Relaxed structures: V3Si on CdS(0001)

The contact is strained to fit the semiconductor's face, in one or more orientations, and the learned potential PET-MAD chose the terminations. DFT then relaxed each cell, with the semiconductor's middle held.

A periodic cell with two interfaces (Cd48S59Si27V90), relaxed in r2SCAN:
224
Lattice="-2.0852 10.8349 0 -8.3407 -7.2232 0 1.3733 5.9501 39.2623" pbc="T T T"
S -8.341 -4.816 1.277
S -6.255 -1.204 1.277
S -2.085 -1.204 1.277
S -8.341 2.408 1.277
S -4.17 2.408 1.277
S -6.255 6.019 1.277
S -2.085 6.019 1.277
Cd -6.255 -3.612 2.111
Cd -8.341 0 2.111
Cd -4.17 0 2.111
Cd -6.255 3.612 2.111
Cd -2.085 3.612 2.111
Cd -4.17 7.223 2.111
Cd -2.085 10.835 2.111
S -6.255 -3.612 4.666
S -8.341 0 4.666
S -4.17 0 4.666
S -6.255 3.612 4.666
S -2.085 3.612 4.666
S -4.17 7.223 4.666
S -2.085 10.835 4.666
Cd -8.341 -4.816 5.5
Cd -6.255 -1.204 5.5
Cd -8.341 2.408 5.5
Cd -4.17 2.408 5.5
Cd -6.255 6.019 5.5
Cd -2.085 6.019 5.5
Cd -4.17 9.631 5.5
S -6.259 -1.19 8.054
S -8.392 2.417 8.069
S -4.164 2.404 8.069
S -0.006 2.389 8.054
S -6.23 6.015 8.058
S -2.036 6.058 8.068
S -4.143 9.563 8.067
Cd -6.252 -3.615 8.725
Cd -4.113 -0.033 8.788
Cd -6.296 3.582 8.806
Cd -2.082 3.661 8.81
Cd -2.096 10.853 9.043
Cd -8.306 0.001 9.05
Cd -4.166 7.187 9.061
S -7.649 -1.809 11.326
S -4.998 0.195 11.303
S -8.023 1.5 11.338
S -1.771 2.699 11.299
S -5.552 4.244 11.303
S -9.134 5.019 11.317
S -2.913 6.217 11.342
S -5.963 7.543 11.324
S -3.468 10.261 11.339
V -7.885 -3.881 12.361
V -5.55 -2.051 12.364
V -3.063 1.027 12.355
V -5.797 2.151 12.359
V -3.454 3.962 12.359
V -7.223 5.848 12.359
V -0.989 7.037 12.377
V -3.719 8.187 12.384
V -1.356 9.975 12.381
Si -3.408 -1.225 13.501
Si -7.575 3.579 13.498
Si -1.331 4.788 13.498
V -7.372 -1.501 13.743
V -5.367 0.29 13.742
V -7.918 1.122 13.74
V -1.664 2.332 13.737
V -5.284 4.521 13.74
V -9.532 5.102 13.739
V -3.285 6.311 13.744
V -5.835 7.151 13.741
V -3.195 10.543 13.742
Si -4.105 2.382 14.361
Si -8.275 7.196 14.361
Si -2.02 8.399 14.375
V -5.038 -1.546 15.215
V -2.868 0.34 15.218
V -6.488 2.333 15.22
V -9.2 3.267 15.218
V -0.236 3.541 15.213
V -2.955 4.471 15.218
V -7.039 5.149 15.216
V -0.786 6.348 15.221
V -4.41 8.361 15.222
Si -6.886 -0.029 15.895
Si -4.799 5.995 15.893
Si -2.709 12.011 15.887
V -7.202 -2.441 16.542
V -4.641 0.915 16.533
V -8.816 1.447 16.539
V -2.559 2.651 16.53
V -5.116 3.581 16.54
V -8.806 5.729 16.537
V -2.556 6.932 16.538
V -6.73 7.467 16.536
V -3.034 9.6 16.543
Si -7.579 3.587 17.24
Si -1.327 4.789 17.24
Si -5.499 9.609 17.242
V -5.863 -1.207 17.975
V -8.422 -0.317 17.966
V -2.162 0.889 17.956
V -6.375 1.448 17.968
V -0.122 2.653 17.958
V -3.779 4.81 17.975
V -6.334 5.702 17.966
V -4.297 7.472 17.971
V -1.692 10.829 17.966
Si -4.108 2.381 18.657
Si -8.277 7.197 18.658
Si -2.026 8.401 18.66
V -4.448 -0.044 19.348
V -1.837 3.313 19.346
V -8.613 4.765 19.345
V 0.203 5.085 19.346
V -2.372 5.97 19.346
V -8.098 2.111 19.352
V -6.052 3.88 19.357
V -6.001 8.121 19.354
V -3.972 9.899 19.35
Si -6.897 -0.023 20.066
Si -4.807 5.989 20.073
Si -2.719 12.01 20.062
V -5.666 -2.146 20.743
V 0.588 3.32 20.741
V -3.592 3.866 20.749
V -3.089 1.17 20.753
V -5.666 2.104 20.758
V -7.253 5.995 20.753
V -1.011 7.201 20.758
V -3.58 8.118 20.763
V -1.49 9.886 20.753
Si -1.35 4.796 21.436
Si -7.581 3.595 21.455
Si -5.503 9.598 21.454
V -7.426 -1.557 22.109
V -5.302 0.297 22.123
V -7.976 1.208 22.129
V -1.714 2.401 22.092
V -5.331 4.477 22.146
V -3.244 6.304 22.138
V -5.859 7.201 22.132
V -3.246 10.462 22.106
V -1.12 12.342 22.1
Si -4.104 2.382 22.846
Si -8.276 7.203 22.824
Si -2.046 8.409 22.869
V -2.947 0.308 23.528
V -6.474 2.41 23.524
V -0.23 3.634 23.479
V -0.88 6.342 23.478
V -7.073 9.258 23.511
V -0.811 10.44 23.513
V -2.926 4.432 23.554
V -7.139 5.137 23.58
V -4.406 8.416 23.586
Si -2.704 12.009 23.918
Si -6.907 -0.02 23.964
Si -4.827 5.993 24.048
V -7.109 -2.309 24.879
V -4.798 0.92 24.931
V -2.47 2.446 24.887
V -9.044 5.859 24.917
V -6.706 7.404 24.86
V -0.431 8.542 24.944
V -4.995 3.657 24.951
V -2.705 6.922 24.96
V -2.906 9.766 24.952
S -7.575 3.531 25.247
S -1.316 4.837 25.204
S -5.514 9.627 25.297
S -6.945 0.092 26.34
S -2.591 12.094 26.324
S -3.955 2.3 26.65
S -8.217 7.23 26.662
S -2.061 8.42 26.694
Cd -5.159 5.955 26.941
Cd -8.381 2.389 27.97
Cd 0.657 5.403 28.035
Cd -2.389 5.829 27.977
Cd -1.128 3.109 28.077
Cd -5.83 3.456 28.279
S -6.918 5.942 30.156
S -4.93 9.571 30.163
S -6.958 -1.303 30.399
S -4.898 2.405 30.43
S -0.735 9.568 30.417
S -2.798 6.02 30.483
S -2.83 13.156 30.456
Cd -6.852 8.299 31.142
Cd -6.962 1.137 31.21
Cd -2.951 8.491 31.189
Cd -4.93 11.84 31.174
Cd -0.595 12.037 31.161
Cd -0.725 4.748 31.264
Cd -4.944 4.837 31.253
S -6.967 1.135 33.762
S -4.882 4.746 33.762
S -0.712 4.746 33.762
S -6.967 8.358 33.762
S -2.797 8.358 33.762
S -4.882 11.969 33.762
S -0.712 11.969 33.762
Cd -6.967 -1.273 34.596
Cd -4.882 2.338 34.596
Cd -6.967 5.95 34.596
Cd -2.797 5.95 34.596
Cd -4.882 9.562 34.596
Cd -0.712 9.562 34.596
Cd -2.797 13.173 34.596
S -6.967 -1.273 37.151
S -4.882 2.338 37.151
S -6.967 5.95 37.151
S -2.797 5.95 37.151
S -4.882 9.562 37.151
S -0.712 9.562 37.151
S -2.797 13.173 37.151
Cd -6.967 1.135 37.985
Cd -4.882 4.746 37.985
Cd -0.712 4.746 37.985
Cd -6.967 8.358 37.985
Cd -2.797 8.358 37.985
Cd -4.882 11.969 37.985
Cd -0.712 11.969 37.985
